Relaxed surfaces of Hf5Ge3N (P63/mcm)

Miller indices refer to the conventional cell with roughly a = 7.9 Å, c = 5.6 Å. A slab's termination, or an adsorbate's site, needn't be the most stable one. Unless it was free, the lattice is the bulk crystal's, which may come from another functional.

A (11-22) slab (30 Ge, 50 Hf and 10 N atoms), relaxed in r2SCAN:
90
Lattice="9.6564 0 0 0 13.6486 0 0 0 25.5085" pbc="T T F"
Ge 6.75 0 7.584
Ge 5.755 4.126 7.785
Ge 5.755 9.523 7.785
Hf 1.836 1.578 7.954
Hf 1.836 12.071 7.954
Hf 7.787 2.428 8.124
Hf 3.087 4.492 8.107
Hf 3.087 9.156 8.107
Hf 7.787 11.22 8.124
N 3.24 0 8.188
Ge 0.422 4.042 8.218
Ge 0.422 9.606 8.218
Hf 5.969 6.824 8.282
Ge 9.274 0 8.533
Hf 0.51 6.824 8.465
N 7.992 6.824 8.481
Hf 4.804 1.569 8.862
Hf 4.804 12.08 8.862
Ge 3.285 6.824 9.475
Hf 8.104 5.173 9.907
Hf 8.104 8.476 9.907
Ge 2.769 2.743 10.294
Ge 2.769 10.906 10.294
Hf 0.01 2.193 10.385
Hf 4.817 4.588 10.443
Hf 4.817 9.061 10.443
Hf 0.01 11.455 10.385
Hf 2.588 0 10.547
N 4.829 0 10.503
N 0.056 6.824 10.509
Hf 7.145 0 10.59
Ge 6.925 2.737 10.692
Ge 6.925 10.912 10.692
Hf 1.624 5.224 11.124
Hf 1.624 8.425 11.124
Ge 6.248 6.824 11.196
Ge 0.164 0 12.027
Hf 4.897 1.61 12.181
Hf 4.897 12.038 12.181
Ge 9.181 4.07 12.49
Ge 9.181 9.579 12.49
Hf 8.967 6.824 12.655
N 6.452 0 12.754
Hf 1.624 2.254 12.754
Hf 6.452 4.539 12.754
N 1.624 6.824 12.754
Hf 6.452 9.109 12.754
Hf 1.624 11.394 12.754
Hf 3.937 6.824 12.854
Ge 3.723 4.07 13.019
Ge 3.723 9.579 13.019
Hf 8.008 1.61 13.327
Hf 8.008 12.038 13.327
Ge 3.084 0 13.481
Ge 6.657 6.824 14.313
Hf 1.624 5.224 14.384
Hf 1.624 8.425 14.384
Ge 5.979 2.737 14.817
Ge 5.979 10.912 14.817
Hf 5.759 0 14.918
Hf 0.66 0 14.962
N 8.075 0 15.006
N 3.191 6.824 15
Hf 3.238 2.193 15.124
Hf 8.087 4.588 15.065
Hf 8.087 9.061 15.065
Hf 3.238 11.455 15.124
Ge 0.479 2.743 15.214
Ge 0.479 10.906 15.214
Hf 4.8 5.173 15.602
Hf 4.8 8.476 15.602
Ge 9.619 6.824 16.034
Hf 8.1 1.569 16.646
Hf 8.1 12.08 16.646
Ge 3.63 0 16.976
Hf 2.738 6.824 17.044
N 4.912 6.824 17.028
Hf 6.935 6.824 17.227
N 0.007 0 17.321
Ge 2.826 4.042 17.29
Ge 2.826 9.606 17.29
Hf 5.117 2.428 17.385
Hf 0.161 4.492 17.401
Hf 0.161 9.156 17.401
Hf 5.117 11.22 17.385
Hf 1.412 1.578 17.555
Hf 1.412 12.071 17.555
Ge 7.149 4.126 17.724
Ge 7.149 9.523 17.724
Ge 6.154 0 17.925

A (10-10) slab (12 Ge, 20 Hf and 4 N atoms), relaxed in r2SCAN:
36
Lattice="5.5814 0 0 0 7.88 0 0 0 27.333" pbc="T T F"
Ge 1.395 2.327 7.476
Ge 4.186 5.553 7.476
Hf 0 0 7.953
Hf 2.791 0 7.953
Hf 4.186 3.056 8.657
Hf 1.395 4.824 8.657
Ge 4.186 0.763 10.225
Ge 1.395 7.117 10.225
Hf 1.395 2.122 10.266
N 0 3.94 10.256
N 2.791 3.94 10.256
Hf 4.186 5.758 10.266
Hf 4.186 3.004 11.863
Hf 1.395 4.877 11.863
Hf 0 0 12.511
Hf 2.791 0 12.511
Ge 1.395 2.351 13.011
Ge 4.186 5.529 13.011
Ge 4.186 1.589 14.322
Ge 1.395 6.291 14.322
Hf 0 3.94 14.822
Hf 2.791 3.94 14.822
Hf 1.395 0.937 15.47
Hf 4.186 6.944 15.47
N 0 0 17.077
N 2.791 0 17.077
Hf 4.186 1.818 17.067
Ge 1.395 3.177 17.108
Ge 4.186 4.703 17.108
Hf 1.395 6.062 17.067
Hf 1.395 0.884 18.676
Hf 4.186 6.996 18.676
Hf 0 3.94 19.38
Hf 2.791 3.94 19.38
Ge 4.186 1.613 19.857
Ge 1.395 6.267 19.857

A (0001) slab (12 Ge, 20 Hf and 4 N atoms), relaxed in r2SCAN with the first 15 atoms held:
36
Lattice="7.88 0 0 -3.94 6.8243 0 0 0 26.1628" pbc="T T F"
Hf 1.84 0 11.686
Ge 4.7 0 11.686
Hf -0.92 1.593 11.686
Ge 1.59 2.754 11.686
Ge -2.35 4.07 11.686
Hf 3.02 5.231 11.686
N 0 0 13.081
Hf 3.94 2.275 13.081
Hf 0 4.55 13.081
Ge 3.18 0 14.477
Hf 6.041 0 14.477
Hf 0.92 1.593 14.477
Ge -1.59 2.754 14.477
Ge 2.35 4.07 14.477
Hf -3.02 5.231 14.477
Hf 3.94 2.275 7.462
Hf 0 4.55 7.462
Ge 3.127 0 8.655
Ge -1.563 2.708 8.655
Ge 2.377 4.116 8.655
Hf 5.95 0 9.124
Hf 0.965 1.672 9.124
Hf -2.975 5.153 9.124
N 0 0 10.243
Hf 3.94 2.275 10.223
Hf 0 4.55 10.223
N 0 0 15.8
Hf 3.94 2.275 16.058
Hf 0 4.55 16.058
Hf 1.743 0 17.251
Ge 4.71 0 17.275
Hf -0.871 1.509 17.251
Ge 1.585 2.746 17.275
Ge -2.355 4.079 17.275
Hf 3.069 5.315 17.251
N 0 0 18.334

A (10-11) slab (18 Ge, 30 Hf and 6 N atoms), relaxed in r2SCAN with the first 20 atoms held:
54
Lattice="7.88 0 0 3.94 8.8161 0 0 0 27.3691" pbc="T T F"
Hf 8.8 7.417 11.228
Ge 1.59 2.285 11.82
Hf 7.88 0.012 11.877
Ge 3.18 6.184 12.237
Hf 6.041 6.184 12.237
Hf 3.94 3.539 12.597
Ge 5.53 1.266 12.653
Hf 8.8 4.951 13.245
N 7.88 7.067 13.317
Hf 3.02 0.368 13.389
Hf 7.88 1.779 14.037
Ge 6.29 4.052 13.981
Ge 4.7 7.95 14.397
Hf 9.72 7.95 14.397
Ge 2.35 3.033 14.814
Hf 3.94 5.306 14.757
Hf 6.96 6.717 15.406
N 3.94 0.018 15.477
Hf 4.86 2.134 15.549
Ge 9.47 5.818 16.141
Hf 4.033 5.225 7.529
Ge 5.539 7.556 7.56
Ge 3.244 2.602 7.789
Hf 7.891 8.663 8.135
Hf 6.019 2.85 8.245
Ge 9.5 6.468 8.247
N 7.851 3.462 9.029
Hf 1.01 1.476 9.058
Hf 7.014 5.653 9.16
Ge 6.312 0.549 9.603
Hf 3.907 7.057 9.686
Hf 9.702 4.369 9.999
Ge 4.695 4.444 10.116
Hf 3.941 1.738 10.411
Ge 6.315 8.269 10.442
Hf 6.941 3.187 11.178
N 7.899 5.273 11.165
Hf 7.895 3.546 16.226
Hf 2.09 0.849 16.512
Ge 7.109 0.873 16.552
Ge 5.545 4.803 16.948
Hf 4.031 7.098 16.967
Hf 8.796 8.422 17.536
N 3.915 1.801 17.555
Hf 2.974 3.928 17.643
Hf 5.831 2.62 18.525
Hf 7.807 5.478 18.46
Ge 8.631 2.724 18.857
Ge 6.274 7.777 18.853
Hf 7.729 0.134 19.175
Ge 10.262 6.544 19.209
Hf 3.13 1.606 19.461
Hf 4.763 5.397 19.613
N 4.206 3.429 19.684
